Relaxed crystal structures

Cu2UO2(PO4)2 (C2/m), relaxed in r2SCAN:
{"group": "C2/m", "cell": {"a": 14.137, "b": 5.766, "c": 5.038, "beta": 107.52}, "sites": [["Cu", "4e", 0.25, 0.25, 0], ["U", "2c", 0, 0, 0.5], ["P", "4i", 0.3503, 0, 0.5827], ["O", "4i", 0.0932, 0, 0.8364], ["O", "4i", 0.2796, 0, 0.2766], ["O", "4i", 0.2841, 0, 0.7806], ["O", "8j", 0.0876, 0.2813, 0.3663]]}

U2O3(PO4)2 (I4/mmm), relaxed in r2SCAN:
{"group": "I4/mmm", "cell": {"a": 6.89, "c": 11.7}, "sites": [["U", "4e", 0, 0, 0.1737], ["P", "4d", 0, 0.5, 0.25], ["O", "2a", 0, 0, 0], ["O", "4e", 0, 0, 0.3255], ["O", "16n", 0, 0.319, 0.1732]]}

AgUO2(PO4) (P4/nmm), relaxed in r2SCAN:
{"group": "P4/nmm", "origin": 2, "cell": {"a": 6.929, "c": 7.832}, "sites": [["U", "2c", 0.25, 0.25, 0.1192], ["Ag", "2c", 0.25, 0.25, 0.6197], ["P", "2a", 0.75, 0.25, 0], ["O", "2c", 0.25, 0.25, 0.356], ["O", "2c", 0.25, 0.25, 0.8834], ["O", "8i", 0.25, 0.571, 0.116]]}

U2VO7(PO4) (I-4m2), relaxed in r2SCAN:
{"group": "I-4m2", "cell": {"a": 7.014, "c": 11.879}, "sites": [["U", "4e", 0, 0, 0.1713], ["V", "2c", 0, 0.5, 0.25], ["P", "2d", 0, 0.5, 0.75], ["O", "2a", 0, 0, 0], ["O", "4e", 0, 0, 0.3214], ["O", "8i", 0.3059, 0, 0.8357], ["O", "8i", 0.319, 0, 0.1757]]}

MnP2O6 (I-42m), relaxed in r2SCAN:
{"group": "I-42m", "cell": {"a": 8.771, "c": 9.486}, "sites": [["Mn", "4d", 0, 0.5, 0.25], ["P", "8f", 0.2395, 0, 0], ["O", "8i", 0.1267, 0.1267, 0.0612], ["O", "16j", 0.3254, -0.061, 0.1229]]}

FeP2O6 (I-42m), relaxed in r2SCAN:
{"group": "I-42m", "cell": {"a": 9.26, "c": 7.473}, "sites": [["Fe", "4d", 0, 0.5, 0.25], ["P", "8f", 0.2267, 0, 0], ["O", "8i", 0.1199, 0.1199, 0.0765], ["O", "16j", 0.3089, -0.0573, 0.1562]]}

ZnP2O6 (I-42m), no spin, relaxed in r2SCAN:
{"group": "I-42m", "cell": {"a": 8.636, "c": 8.997}, "sites": [["Zn", "4d", 0, 0.5, 0.25], ["P", "8f", 0.2421, 0, 0], ["O", "8i", 0.1275, 0.1275, 0.0665], ["O", "16j", 0.3287, -0.0664, 0.1279]]}

HgPaO2(PO4) (P4/nmm), no spin, relaxed in r2SCAN:
{"group": "P4/nmm", "origin": 2, "cell": {"a": 6.963, "c": 7.957}, "sites": [["Pa", "2c", 0.25, 0.25, 0.1221], ["Hg", "2c", 0.25, 0.25, 0.6239], ["P", "2a", 0.75, 0.25, 0], ["O", "2c", 0.25, 0.25, 0.3788], ["O", "2c", 0.25, 0.25, 0.8687], ["O", "8i", 0.25, 0.5716, 0.1139]]}

U2MoO7(PO4) (I-4m2), relaxed in r2SCAN:
{"group": "I-4m2", "cell": {"a": 7.169, "c": 11.91}, "sites": [["U", "4e", 0, 0, 0.1711], ["Mo", "2c", 0, 0.5, 0.25], ["P", "2d", 0, 0.5, 0.75], ["O", "2a", 0, 0, 0], ["O", "4e", 0, 0, 0.3212], ["O", "8i", 0.3087, 0, 0.8415], ["O", "8i", 0.3192, 0, 0.1776]]}

U2VO7(PO4) (I-4m2), relaxed in PBEsol:
{"group": "I-4m2", "cell": {"a": 6.997, "c": 11.931}, "sites": [["U", "4e", 0, 0, 0.1706], ["V", "2c", 0, 0.5, 0.25], ["P", "2d", 0, 0.5, 0.75], ["O", "2a", 0, 0, 0], ["O", "4e", 0, 0, 0.3205], ["O", "8i", 0.3052, 0, 0.8353], ["O", "8i", 0.3178, 0, 0.1756]]}

U2O3(AsO4)(PO4) (I-4m2), relaxed in r2SCAN:
{"group": "I-4m2", "cell": {"a": 6.989, "c": 11.852}, "sites": [["U", "4e", 0, 0, 0.1716], ["As", "2c", 0, 0.5, 0.25], ["P", "2d", 0, 0.5, 0.75], ["O", "2a", 0, 0, 0], ["O", "4e", 0, 0, 0.3217], ["O", "8i", 0.3092, 0, 0.8358], ["O", "8i", 0.3189, 0, 0.1754]]}

U2O3(AsO4)2 (I4/mmm), no spin, relaxed in r2SCAN:
{"group": "I4/mmm", "cell": {"a": 7.101, "c": 11.964}, "sites": [["U", "4e", 0, 0, 0.17], ["As", "4d", 0, 0.5, 0.25], ["O", "2a", 0, 0, 0], ["O", "4e", 0, 0, 0.3189], ["O", "16n", 0, 0.3083, 0.1671]]}
